Relaxed structures: MgPd on amorphous SiO2

The learned potential PET-MAD made the oxide and the electrode by melting and quenching. DFT then relaxed the atoms toward forces of 0.1 eV/Å.

A periodic stack of oxide and electrode (Mg32O68Pd32Si34), relaxed in r2SCAN:
166
Lattice="10.5 0 0 0 10.5 0 0 0 24.7595" pbc="T T T"
Si 6.107 4.917 0.443
O 8.448 2.588 0.487
Si 3.282 5.901 0.624
O 4.916 9.569 0.592
O 2.428 4.511 0.793
O 7.454 9.811 0.814
Si 3.606 0.018 0.879
O 4.793 5.591 1.028
Si 10.269 7.144 1.05
O 0.13 5.56 1.104
O 8.654 7.184 1.19
O 2.384 9.528 1.226
O 0.349 2.852 1.412
Si 1.038 4.331 1.617
O 7.24 4.876 1.602
O 2.768 6.938 1.727
Si 9.349 2.3 1.79
O 3.693 1.089 2.117
O 9.188 0.717 2.224
Si 7.88 6.216 2.238
O 0.515 8.002 2.222
Si 2.12 8.31 2.254
Si 7.74 10.405 2.308
O 6.706 1.104 2.68
O 6.638 6.984 2.912
O 8.792 3.241 2.986
O 1.257 4.424 3.228
O 5.086 2.994 3.405
O 9.029 5.932 3.35
Si 3.867 1.869 3.521
O 7.508 9.33 3.526
O 2.82 8.722 3.645
Si 6.197 1.905 3.981
O 2.475 2.319 4.206
Si 6.758 7.991 4.171
Si 1.328 3.464 4.523
O 4.879 0.995 4.604
Si 8.818 3.22 4.596
O 5.232 8.133 4.733
O 7.463 2.315 4.93
O 10.369 2.768 4.897
Si 9.052 6.175 4.952
Si 3.564 8.173 5.006
O 7.865 7.291 5.212
O 2.794 6.754 5.318
O 8.518 4.627 5.445
O 0.043 6.411 5.5
O 1.717 4.355 5.823
O 3.337 9.222 6.203
Si 1.561 6.089 6.274
Mg 4.425 0.363 6.577
Mg 7.288 4.496 7.342
Mg 1.828 3.515 7.796
Pd 5.232 2.941 7.957
Mg 2.769 8.755 8.131
Mg 4.481 5.649 8.187
Pd 5.582 8.891 8.213
Mg 6.755 0.922 8.379
Pd 1.951 6.103 8.575
Pd 0.051 7.934 8.76
Pd 3.84 0.775 9.102
Mg 7.989 8.697 9.098
Pd 6.692 6.198 9.415
Pd 10.361 2.899 9.561
Mg 0.319 10.387 9.643
Pd 7.595 3.417 9.666
Pd 3.411 3.603 9.761
Mg 9.276 5.685 9.884
Pd 4.154 7.653 10.231
Pd 8.46 0.834 10.307
Pd 5.82 9.91 10.668
Mg 5.479 2.141 10.822
Mg 1.966 1.883 11.019
Mg 1.412 4.664 11.015
Mg 1.464 7.609 10.965
Pd 2.726 9.922 11.241
Mg 4.671 5.301 11.284
Pd 9.42 8.582 11.329
Mg 6.689 7.666 11.752
Mg 9.138 3.009 12.009
Pd 7.422 5.128 12.018
Pd 0.065 0.515 12.337
Pd 10.067 5.946 12.525
Mg 7.78 10.381 12.612
Pd 3.655 3.232 12.701
Pd 5.073 0.611 12.986
Pd 2.445 5.998 13.06
Mg 3.898 8.429 13.069
Pd 0.944 3.271 13.27
Mg 6.145 3.34 13.64
Pd 5.281 6.226 13.644
Mg 0.436 8.409 13.647
Mg 2.389 0.798 13.737
Mg 7.982 6.666 14.373
Pd 6.306 8.948 14.463
Pd 8.613 3.903 14.608
Pd 7.241 1.151 14.845
Mg 10.056 1.611 14.853
Mg 0.445 5.263 14.938
Mg 3.536 4.492 15.179
Pd 4.453 1.946 15.276
Pd 3.68 9.672 15.477
Pd 2.245 7.208 15.589
Pd 6.266 4.882 15.806
Pd 0.953 9.799 15.818
Mg 8.699 9.656 15.869
Mg 4.835 7.258 16.184
Pd 10.003 7.395 16.174
Mg 2.504 1.232 16.804
Mg 6.366 2.592 16.973
Mg 5.824 10.194 16.97
Mg 8.464 5.42 17.071
Pd 7.213 7.87 17.06
Mg 1.203 6.41 17.866
O 6.596 0.997 18.22
O 8.941 1.636 19.134
Si 6.572 8.111 19.314
O 1.343 1.7 19.378
Si 7.357 1.398 19.559
O 5.909 6.623 19.628
O 4.012 2.29 19.767
O 1.011 5.689 19.933
Si 10.285 1.818 19.983
O 6.63 2.818 19.989
O 5.517 9.18 20.24
Si 2.588 1.963 20.455
O 10.162 3.361 20.56
O 7.691 8.365 20.629
Si 5.176 3.034 20.658
O 4.835 4.599 20.802
O 7.289 0.485 20.907
Si 0.882 4.318 20.973
Si 5.767 5.903 21.039
O 10.301 0.675 21.107
O 2.153 3.36 21.187
Si 1.159 6.645 21.336
Si 6.725 9.502 21.314
O 2.689 7.064 21.369
O 2.807 0.773 21.516
O 7.202 5.365 21.599
O 0.247 7.906 21.692
O 5.113 6.914 22.147
O 5.048 2.385 22.151
O 0.778 5.328 22.25
Si 3.665 7.432 22.61
Si 10.267 0.415 22.685
O 7.502 2.532 22.821
O 3.489 9.031 22.839
O 8.639 7.092 22.944
Si 2.725 10.461 22.914
Si 7.929 5.675 23.003
Si 9.82 8.142 23.026
O 6.455 9.422 22.963
O 9.264 9.678 23.013
O 1.153 10.299 23.206
O 9.996 1.88 23.332
Si 6.016 2.388 23.434
O 8.977 4.49 23.44
Si 8.792 2.9 23.699
O 3.192 6.584 23.914
O 6.756 5.862 24.085
O 3.281 0.76 24.22
O 5.987 1.071 24.312
O 0.162 7.799 24.375
O 5.676 3.542 24.503
Si 6.245 10.005 24.483

A periodic stack of oxide and electrode (Mg32O68Pd32Si34), relaxed in r2SCAN:
166
Lattice="10.5 0 0 0 10.5 0 0 0 26.5203" pbc="T T T"
O 2.36 7.031 0.098
O 6.954 7.245 0.338
O 5.513 4.994 0.489
Si 3.493 8.069 0.603
Si 5.344 3.443 0.92
O 9.461 3.538 1.135
O 6.825 2.856 1.177
Si 0.305 4.462 1.163
Si 5.951 6.365 1.241
O 7.305 9.758 1.168
O 4.615 7.258 1.45
O 1.658 3.63 1.48
O 2.875 9.203 1.562
Si 8.236 2.863 1.967
O 2.582 1.283 2.084
O 4.279 3.353 2.147
O 8.631 1.323 2.249
O 0.057 5.563 2.324
Si 2.743 2.859 2.393
Si 7.984 10.361 2.496
O 6.737 5.954 2.603
Si 2.561 10.29 2.7
O 9.136 9.314 2.912
O 7.93 3.667 3.345
O 1.126 9.969 3.346
O 6.891 0.004 3.686
Si 7.447 5.143 3.822
O 2.446 3.182 3.949
Si 10.388 6.021 3.865
Si 10.393 9.11 3.9
O 3.665 10.252 3.883
O 0.294 7.569 3.984
O 8.823 5.864 4.317
O 4.853 7.204 4.6
O 0.967 5.227 4.777
O 0.035 1.655 5.008
O 6.307 5.01 4.995
Si 2.177 4.23 5.154
Si 6.688 0.05 5.291
O 9.95 9.617 5.384
Si 3.798 0.076 5.459
O 3.589 4.971 5.484
Si 4.968 5.799 5.464
O 5.27 0.804 5.641
O 6.505 9.009 5.829
Si 9.609 0.611 5.896
Si 5.138 8.137 5.929
O 8.002 0.774 5.953
O 2.509 0.873 5.996
Si 1.187 1.782 6.209
O 3.917 9.147 6.244
O 1.654 3.312 6.402
O 5.195 6.744 6.875
O 0.051 1.024 7.247
Mg 4.97 1.236 8.764
Mg 5.192 6.431 9.011
Mg 10.113 0.847 9.301
Mg 8.864 8.156 9.497
Pd 5.134 3.731 9.615
Mg 7.761 4.447 9.633
Mg 2.612 2.694 9.731
Pd 7.054 1.682 10.146
Pd 3.534 0.011 10.639
Pd 9.802 5.985 10.627
Mg 6.196 9.475 10.678
Pd 7.035 6.778 10.775
Pd 0.507 8.99 10.762
Pd 9.306 2.822 10.977
Pd 8.68 10.282 11.208
Pd 1.164 4.08 11.33
Pd 4.208 7.788 11.295
Pd 1.136 1.172 11.355
Mg 3.739 5.098 11.376
Mg 4.926 1.961 11.729
Pd 6.43 4.142 12.044
Mg 1.416 6.792 12.107
Mg 9.12 7.821 12.517
Pd 2.158 9.333 12.788
Mg 9.251 4.84 12.852
Mg 7.676 1.762 13.008
Mg 6.011 6.692 13.17
Mg 4.59 9.806 13.287
Pd 7.164 9.31 13.402
Mg 10.191 10.473 13.42
Pd 10.427 2.558 13.471
Mg 2.479 1.575 13.683
Pd 1.858 4.596 13.808
Pd 3.451 6.945 13.889
Mg 4.523 4.146 14.094
Pd 5.215 1.726 14.474
Pd 7.453 4.146 14.586
Pd 0.027 6.497 14.763
Mg 1.622 8.623 15.217
Pd 9.241 8.996 15.381
Mg 7.908 6.679 15.547
Pd 8.689 1.802 15.579
Mg 6.798 0.057 15.702
Pd 0.801 0.963 15.738
Mg 10.468 3.845 15.719
Mg 5.083 8.206 15.731
Pd 5.469 5.686 15.835
Pd 3.503 10.428 15.826
Pd 2.786 3.035 15.917
Mg 2.601 5.683 16.185
Mg 6.616 3.322 16.86
Mg 10.204 7.43 17.401
Pd 7.267 8.674 17.443
Pd 4.505 1.807 17.536
Mg 9.456 0.085 17.564
Pd 3.373 7.679 17.677
Pd 1.348 9.531 17.712
Pd 7.068 1.009 18.106
Mg 1.948 1.677 18.086
Pd 4.194 4.493 18.112
Mg 5.793 6.611 18.274
Mg 4.903 9.831 18.354
O 9.65 6.356 18.881
Mg 5.582 2.667 19.682
Mg 3.056 6.295 19.847
Si 1.053 8.758 19.83
O 1.228 1.935 20.226
Si 10.307 6.1 20.269
O 0.534 4.606 20.373
O 1.164 7.096 20.474
O 10.14 9.04 20.737
O 2.154 9.76 20.73
O 9.342 2.71 21.034
Si 0.388 3.152 21.011
Si 1.762 0.708 21.278
O 6.721 2.537 21.495
O 9.193 6.15 21.513
O 8.415 0.264 21.702
Si 8.238 1.839 21.805
O 3.802 6.723 21.945
O 2.966 1.509 22.043
Si 9.783 9.922 22.01
O 6.658 7.116 22.061
O 0.486 0.496 22.281
O 1.032 3.21 22.525
O 3.446 4.194 22.461
Si 7.961 6.216 22.543
Si 5.201 7.27 22.74
Si 2.575 2.866 22.864
O 7.276 4.783 22.874
Si 6.837 3.263 23.03
Si 3.529 5.622 23.211
O 4.946 8.758 23.292
O 8.13 2.331 23.384
O 9.562 9.111 23.376
O 5.548 2.995 23.928
O 4.929 6.121 23.916
O 8.493 6.809 23.959
O 2.324 5.723 24.271
O 2.979 2.554 24.398
O 4.697 0.543 24.547
Si 9.494 7.969 24.491
Si 5.063 9.492 24.733
Si 4.492 2.111 24.794
O 0.466 7.395 24.791
O 6.58 9.336 25.237
Si 1.429 6.327 25.499
O 4.091 8.794 25.811
O 8.957 8.583 25.896
O 0.552 5.183 26.25
O 4.69 2.501 26.323
Si 7.451 8.727 26.449

A periodic stack of oxide and electrode (Mg32O68Pd32Si34), relaxed in r2SCAN:
166
Lattice="10.5 0 0 0 10.5 0 0 0 27.1604" pbc="T T T"
O 6.14 1.807 0.238
Si 10.488 7.74 1.137
O 9.033 8.456 1.256
Si 7.587 9.173 1.315
O 4.138 0.677 1.371
Si 6.798 1.704 1.709
O 7.569 0.263 1.794
O 0.988 8.771 1.849
O 0.333 6.337 1.916
O 7.456 3.195 2.062
O 6.787 8.228 2.349
O 1.895 0.539 2.419
Si 3.399 1.034 2.78
O 5.682 1.984 2.941
O 2.878 6.114 2.936
Si 1.012 9.861 3.003
Si 6.306 3.5 3.241
O 5.192 4.679 3.224
Si 1.272 5.911 3.209
O 2.988 2.519 3.318
O 10.056 10.408 3.51
O 1.114 4.348 3.596
Si 6.555 7.75 3.848
Si 4.177 5.832 3.887
O 5.049 7.2 3.946
O 4.04 0.134 3.999
Si 1.789 3.063 4.308
O 1.745 9.316 4.34
O 7.54 6.611 4.51
O 0.746 6.785 4.463
O 0.483 2.107 4.582
O 7.13 3.591 4.625
Si 9.995 0.853 4.84
O 6.849 9.049 4.79
O 8.434 1.145 5.184
O 3.634 5.512 5.375
Si 4.338 0.098 5.582
O 2.573 3.236 5.724
O 5.605 1.156 5.775
Si 1.541 9.656 5.898
O 0.174 0.032 6.097
Si 7.967 6.599 6.096
Si 0.552 6.873 6.078
Si 7.188 1.126 6.238
Si 6.777 3.873 6.168
O 2.818 0.172 6.332
O 9.442 7.163 6.306
O 4.88 9.256 6.347
O 5.224 3.923 6.369
Si 6.481 8.997 6.382
Si 3.584 4.297 6.562
O 1.353 8.231 6.627
O 7.72 5.091 6.687
O 0.96 5.587 6.863
O 6.933 7.56 6.941
O 7.392 2.573 7.04
O 7.287 10.239 7.088
Mg 2.44 1.374 8.347
Mg 1.067 4.718 8.517
Mg 8.857 3.248 8.593
Pd 3.451 3.813 8.925
Pd 2.807 8.785 9.202
Mg 10.025 0.188 9.483
Mg 3.648 6.315 9.538
Mg 5.846 2.726 9.813
Pd 0.569 2.573 9.924
Pd 4.407 0.494 9.965
Mg 0.46 7.509 10.381
Pd 5.241 8.197 10.572
Pd 8.373 1.909 10.725
Pd 9.559 4.911 10.691
Mg 6.977 10.223 10.793
Pd 1.73 0.015 10.927
Mg 7.243 6.384 10.894
Pd 1.813 4.99 11.183
Pd 4.97 4.743 11.251
Mg 2.982 2.451 11.366
Pd 2.69 7.725 11.71
Pd 9.481 9.391 11.737
Pd 5.547 1.849 12.301
Mg 4.214 9.866 12.289
Mg 0.068 1.47 12.44
Mg 7.667 3.722 12.523
Pd 7.111 8.408 12.847
Mg 4.85 6.873 12.941
Mg 9.38 6.769 13.034
Pd 10.336 4.217 13.222
Pd 7.839 0.765 13.304
Mg 1.236 9.268 13.284
Pd 2.843 1.03 13.734
Mg 4.634 3.871 13.759
Mg 2.007 6.123 13.765
Pd 7.001 5.784 14.098
Pd 3.513 8.718 14.6
Mg 1.673 3.115 14.719
Mg 9.038 9.318 14.669
Mg 5.281 0.733 14.785
Mg 9.306 2.179 15.027
Pd 6.77 2.973 14.993
Mg 6.124 8.193 15.348
Pd 0.631 0.389 15.41
Pd 0.552 7.703 15.369
Pd 4.311 5.911 15.463
Mg 9.582 5.093 15.622
Pd 3.892 3.107 16.229
Pd 7.617 0.326 16.264
Pd 1.753 5.329 16.406
Pd 8.392 7.404 16.5
Mg 6.712 5.128 16.726
Mg 2.688 0.791 17.002
Pd 0.69 2.86 17.057
Mg 3.026 7.835 17.072
Pd 5.025 9.917 17.066
Pd 8.422 3.073 17.212
Mg 5.941 1.964 17.503
Pd 0.941 9.269 17.605
Pd 5.547 7.235 17.702
Mg 0.08 6.79 17.924
Mg 3.819 5.042 18.012
Mg 9.669 0.748 18.127
Mg 7.461 9.114 18.436
O 8.739 10.266 19.623
Si 1.35 9.293 19.878
O 7.907 8.031 20.422
O 1.405 0.364 20.483
O 2.705 8.655 20.613
O 0.053 8.659 20.771
Si 9.037 9.236 20.818
O 3.793 6.312 21.13
O 6.361 5.863 21.175
O 5.375 8.342 21.189
Si 6.733 7.445 21.397
Si 3.806 7.915 21.482
O 2.191 2.503 21.713
O 4.445 3.908 21.822
Si 1.668 0.979 21.932
Si 4.951 5.441 21.886
O 8.662 9.662 22.354
Si 3.089 3.48 22.629
O 7.275 7.585 22.92
O 2.66 0.142 22.976
O 0.416 0.831 23.021
O 2.241 4.804 23.08
O 3.59 8.008 23.105
O 5.086 5.915 23.442
Si 8.079 8.812 23.613
O 3.505 2.726 23.997
Si 1.456 0.133 24.118
Si 4.281 7.079 24.255
O 0.691 6.413 24.513
O 7.039 9.674 24.522
Si 1.939 5.37 24.587
O 9.229 8.197 24.576
O 1.113 9.173 24.723
O 3.172 6.284 25.133
Si 0.214 7.858 25.119
O 1.718 1.236 25.293
O 5.184 7.96 25.262
Si 2.635 2.589 25.362
O 1.81 4.007 25.511
Si 5.98 9.303 25.704
O 4.889 10.48 26.014
O 3.681 2.342 26.563
O 0.273 7.633 26.718
Si 4.672 1.183 27.089
O 6.84 9.06 27.054
